Relaxed structures: Fm-3m KF(100) on R-3 MnTiO3(0001)

5 cells of KF(100) on 3 of MnTiO3(0001), with [001] along [1-210]; the film is strained by +0.7% and −3.1% in the plane and +0.7% along its normal. The learned potential PET-MAD placed the film on the substrate, for up to three pairs of terminations. DFT then relaxed up to 6 Å on each side of the interface, with the rest of the substrate held and the rest of the film rigid, and the same atoms of each slab alone.

The interface (35 F, 35 K, 24 Mn, 72 O and 24 Ti atoms), relaxed in r2SCAN+rVV10:
190
Lattice="5.113 0 0 -2.5565 13.2839 0 0 0 48" pbc="T T F"
Mn 5.11 -0.001 6.515
Mn 2.553 4.427 6.515
Mn -0.003 8.855 6.515
O 1.883 0.045 6.791
O 4.13 1.61 6.791
O 1.65 2.772 6.793
O -0.673 4.473 6.791
O 1.573 6.038 6.791
O -0.906 7.201 6.793
O 1.883 8.901 6.791
O -0.983 10.465 6.791
O 1.65 11.629 6.793
Ti -0.003 2.952 7.591
Ti 2.553 7.38 7.591
Ti -0.003 11.808 7.591
Ti 2.554 1.476 8.109
Ti -0.003 5.904 8.109
Ti 2.553 10.332 8.109
O 0.862 1.614 8.962
O 3.524 2.873 8.961
O 0.726 4.368 8.961
O 3.418 6.042 8.962
O 0.967 7.301 8.961
O 3.283 8.796 8.961
O 0.862 10.47 8.962
O -1.589 11.729 8.961
O 0.726 13.224 8.961
Mn 0 0.001 9.893
Mn 2.556 4.429 9.893
Mn 0 8.857 9.893
Mn 0 2.953 10.464
Mn 2.556 7.381 10.464
Mn 0 11.809 10.464
O 1.557 0.114 11.362
O 4.236 1.292 11.362
O 1.876 3.023 11.362
O 4.114 4.542 11.362
O 1.679 5.72 11.362
O -0.68 7.45 11.362
O 1.557 8.969 11.362
O -0.877 10.148 11.362
O 1.876 11.878 11.362
Ti 2.557 1.476 12.195
Ti 0 5.904 12.195
Ti 2.557 10.332 12.195
Ti 0 0 12.744
Ti 2.557 4.428 12.744
Ti 0 8.856 12.744
O 3.433 0.184 13.576
O 0.999 1.363 13.576
O 3.237 2.882 13.576
O 0.877 4.612 13.576
O 3.556 5.79 13.576
O 0.68 7.309 13.576
O -1.679 9.04 13.576
O 0.999 10.218 13.576
O -1.876 11.737 13.576
Mn 0 2.952 14.476
Mn 2.557 7.38 14.476
Mn 0 11.808 14.476
Mn 2.557 1.476 15.177
Mn 0 5.904 15.177
Mn 2.557 10.332 15.177
O 4.433 1.546 16.077
O 1.557 3.066 16.077
O 4.236 4.244 16.077
O 1.876 5.974 16.077
O -0.999 7.494 16.077
O 1.679 8.672 16.077
O -0.68 10.402 16.077
O 1.557 11.921 16.077
O -0.877 13.1 16.077
Ti 0 0 16.91
Ti 2.557 4.428 16.91
Ti 0 8.856 16.91
Ti 0 2.952 17.458
Ti 2.557 7.38 17.458
Ti 0 11.808 17.458
O 0.68 1.405 18.291
O 3.433 3.136 18.291
O 0.999 4.314 18.291
O 3.237 5.834 18.291
O 0.877 7.564 18.291
O -1.557 8.742 18.291
O 0.68 10.261 18.291
O -1.679 11.992 18.291
O 0.999 13.17 18.291
Mn 2.551 1.472 19.199
Mn 0.004 5.902 19.163
Mn 2.56 10.336 19.183
Mn 2.568 4.412 19.883
Mn 0 8.869 19.882
Mn -2.551 13.278 19.898
O 1.859 0.044 20.85
O 4.141 1.585 20.816
O 1.668 2.779 20.783
O -0.666 4.49 20.777
O 1.607 6.009 20.793
O -0.871 7.222 20.796
O 1.877 8.897 20.783
O -0.993 10.453 20.788
O 1.657 11.639 20.818
Ti 0.02 2.957 21.709
Ti 2.564 7.382 21.694
Ti -0.017 11.779 21.726
Ti 0.006 5.9 22.084
Ti 2.511 10.32 22.131
Ti 2.607 1.477 22.152
O 0.945 1.711 23.005
O 3.498 2.879 22.961
O 0.618 4.391 23.011
O 3.52 6.127 23.02
O 1.022 7.189 22.997
O 3.175 8.817 23.015
O 0.857 10.434 22.966
O -1.572 11.606 23.013
O 0.731 13.263 23.054
Mn 0.131 0.008 23.495
Mn 2.514 4.507 23.493
Mn -0.043 8.754 23.526
F 2.11 5.06 25.502
K 2.15 7.838 25.474
F -0.418 8.104 25.497
F -1.631 13.244 25.505
K 1.453 2.468 25.607
K -0.453 5.185 25.588
K -1.076 10.726 25.603
F 1.521 10.538 25.928
K 0.993 13.178 25.899
F 4.033 2.539 25.962
K 1.817 5.19 28.312
F -0.737 5.31 28.273
F 1.827 7.804 28.274
K -0.733 7.956 28.273
F -0.944 10.606 28.34
F 1.593 2.547 28.353
K 4.155 2.606 28.416
K 1.617 10.491 28.394
K -1.113 13.215 28.398
F 1.455 13.194 28.422
K 1.663 2.577 31.004
F 4.219 2.577 31.004
K -0.894 5.234 31.004
F 1.663 5.234 31.004
F -0.894 7.891 31.004
K 1.663 7.891 31.004
K -0.894 10.548 31.004
F 1.663 10.548 31.004
F -0.894 13.204 31.004
K 1.663 13.204 31.004
F 1.663 2.577 33.661
K 4.219 2.577 33.661
F -0.894 5.234 33.661
K 1.663 5.234 33.661
K -0.894 7.891 33.661
F 1.663 7.891 33.661
F -0.894 10.548 33.661
K 1.663 10.548 33.661
K -0.894 13.204 33.661
F 1.663 13.204 33.661
K 1.663 2.577 36.318
F 4.219 2.577 36.318
K -0.894 5.234 36.318
F 1.663 5.234 36.318
F -0.894 7.891 36.318
K 1.663 7.891 36.318
K -0.894 10.548 36.318
F 1.663 10.548 36.318
F -0.894 13.204 36.318
K 1.663 13.204 36.318
F 1.668 2.581 38.985
K 4.227 2.585 38.976
F -0.888 5.237 38.985
K 1.671 5.242 38.976
K -0.886 7.899 38.976
F 1.668 7.894 38.985
F -0.888 10.551 38.985
K 1.671 10.555 38.976
K -0.886 13.212 38.976
F 1.668 13.208 38.985
K 1.662 2.577 41.636
F 4.217 2.575 41.613
K -0.895 5.234 41.636
F 1.661 5.232 41.613
F -0.895 7.889 41.613
K 1.662 7.891 41.636
K -0.895 10.548 41.636
F 1.661 10.546 41.613
F -0.895 13.203 41.613
K 1.662 13.204 41.636

The strained slab of Fm-3m KF(100) alone (35 F and 35 K atoms), relaxed in r2SCAN+rVV10:
70
Lattice="5.113 0 0 -2.5565 13.2839 0 0 0 30.24" pbc="T T F"
K 1.624 2.564 7.146
K -0.932 5.221 7.146
K 1.624 7.878 7.146
K -0.932 10.534 7.146
K 1.624 13.191 7.146
F 4.18 2.564 7.163
F 1.624 5.22 7.163
F -0.933 7.877 7.163
F 1.624 10.534 7.163
F -0.933 13.191 7.163
F 1.624 2.564 9.801
K 4.181 2.564 9.807
F -0.933 5.221 9.801
K 1.624 5.221 9.807
K -0.932 7.878 9.807
F 1.624 7.878 9.801
F -0.933 10.535 9.801
K 1.624 10.534 9.807
K -0.932 13.191 9.807
F 1.624 13.191 9.801
K 1.625 2.564 12.463
F 4.181 2.564 12.463
K -0.932 5.221 12.463
F 1.625 5.221 12.463
F -0.932 7.877 12.463
K 1.625 7.877 12.463
K -0.932 10.534 12.463
F 1.625 10.534 12.463
F -0.932 13.191 12.463
K 1.625 13.191 12.463
F 1.625 2.564 15.12
K 4.181 2.564 15.12
F -0.932 5.221 15.12
K 1.625 5.221 15.12
K -0.932 7.877 15.12
F 1.625 7.877 15.12
F -0.932 10.534 15.12
K 1.625 10.534 15.12
K -0.932 13.191 15.12
F 1.625 13.191 15.12
K 1.625 2.564 17.777
F 4.181 2.564 17.777
K -0.932 5.221 17.777
F 1.625 5.221 17.777
F -0.932 7.877 17.777
K 1.625 7.877 17.777
K -0.932 10.534 17.777
F 1.625 10.534 17.777
F -0.932 13.191 17.777
K 1.625 13.191 17.777
F 1.63 2.567 20.444
K 4.189 2.572 20.435
F -0.926 5.224 20.444
K 1.633 5.228 20.435
K -0.924 7.885 20.435
F 1.63 7.881 20.444
F -0.926 10.538 20.444
K 1.633 10.542 20.435
K -0.924 13.199 20.435
F 1.63 13.194 20.444
K 1.624 2.564 23.095
F 4.179 2.562 23.072
K -0.933 5.221 23.095
F 1.623 5.219 23.072
F -0.933 7.876 23.072
K 1.624 7.878 23.095
K -0.933 10.534 23.095
F 1.623 10.532 23.072
F -0.933 13.189 23.072
K 1.624 13.191 23.095
